Relaxed crystal structures

La2MgCu2 (P4/mbm), relaxed in PBE:
{"group": "P4/mbm", "cell": {"a": 7.949, "c": 3.936}, "sites": [["La", "4g", 0.1723, 0.6723, 0], ["Mg", "2b", 0, 0, 0.5], ["Cu", "4h", 0.3803, 0.8803, 0.5]]}

La2Cu2In (P4/mbm), relaxed in PBE:
{"group": "P4/mbm", "cell": {"a": 7.864, "c": 3.978}, "sites": [["La", "4g", 0.1776, 0.6776, 0], ["In", "2b", 0, 0, 0.5], ["Cu", "4h", 0.3833, 0.8833, 0.5]]}

Y3Cu2 (P4/mbm), relaxed in PBE:
{"group": "P4/mbm", "cell": {"a": 7.935, "c": 3.75}, "sites": [["Y", "4g", 0.164, 0.664, 0], ["Y", "2b", 0, 0, 0.5], ["Cu", "4h", 0.3776, 0.8776, 0.5]]}

La2ScCu2 (P4/mbm), relaxed in PBE:
{"group": "P4/mbm", "cell": {"a": 7.979, "c": 3.896}, "sites": [["La", "4g", 0.1792, 0.6792, 0], ["Sc", "2b", 0, 0, 0.5], ["Cu", "4h", 0.382, 0.882, 0.5]]}

La2Cu2Pb (P4/mbm), relaxed in PBE:
{"group": "P4/mbm", "cell": {"a": 7.932, "c": 3.993}, "sites": [["La", "4g", 0.1772, 0.6772, 0], ["Pb", "2b", 0, 0, 0.5], ["Cu", "4h", 0.3867, 0.8867, 0.5]]}

La2Cu2Tl (P4/mbm), relaxed in PBE:
{"group": "P4/mbm", "cell": {"a": 7.949, "c": 3.942}, "sites": [["La", "4g", 0.1774, 0.6774, 0], ["Tl", "2b", 0, 0, 0.5], ["Cu", "4h", 0.3858, 0.8858, 0.5]]}

La2CuAu2 (P4/mbm), relaxed in PBE:
{"group": "P4/mbm", "cell": {"a": 7.911, "c": 4.105}, "sites": [["La", "4g", 0.1734, 0.6734, 0], ["Cu", "2b", 0, 0, 0.5], ["Au", "4h", 0.3696, 0.8696, 0.5]]}

La2Cu2Cd (P4/mbm), relaxed in PBE:
{"group": "P4/mbm", "cell": {"a": 7.894, "c": 3.936}, "sites": [["La", "4g", 0.1768, 0.6768, 0], ["Cd", "2b", 0, 0, 0.5], ["Cu", "4h", 0.3837, 0.8837, 0.5]]}

La2Cu2Ag (P4/mbm), relaxed in PBE:
{"group": "P4/mbm", "cell": {"a": 7.738, "c": 3.962}, "sites": [["La", "4g", 0.1787, 0.6787, 0], ["Ag", "2b", 0, 0, 0.5], ["Cu", "4h", 0.3837, 0.8837, 0.5]]}

La2Cu2Tl (Cmmm), relaxed in PBE:
{"group": "Cmmm", "cell": {"a": 4.453, "b": 14.76, "c": 3.813}, "sites": [["La", "4j", 0, 0.3668, 0.5], ["Cu", "4i", 0, 0.2062, 0], ["Tl", "2a", 0, 0, 0]]}
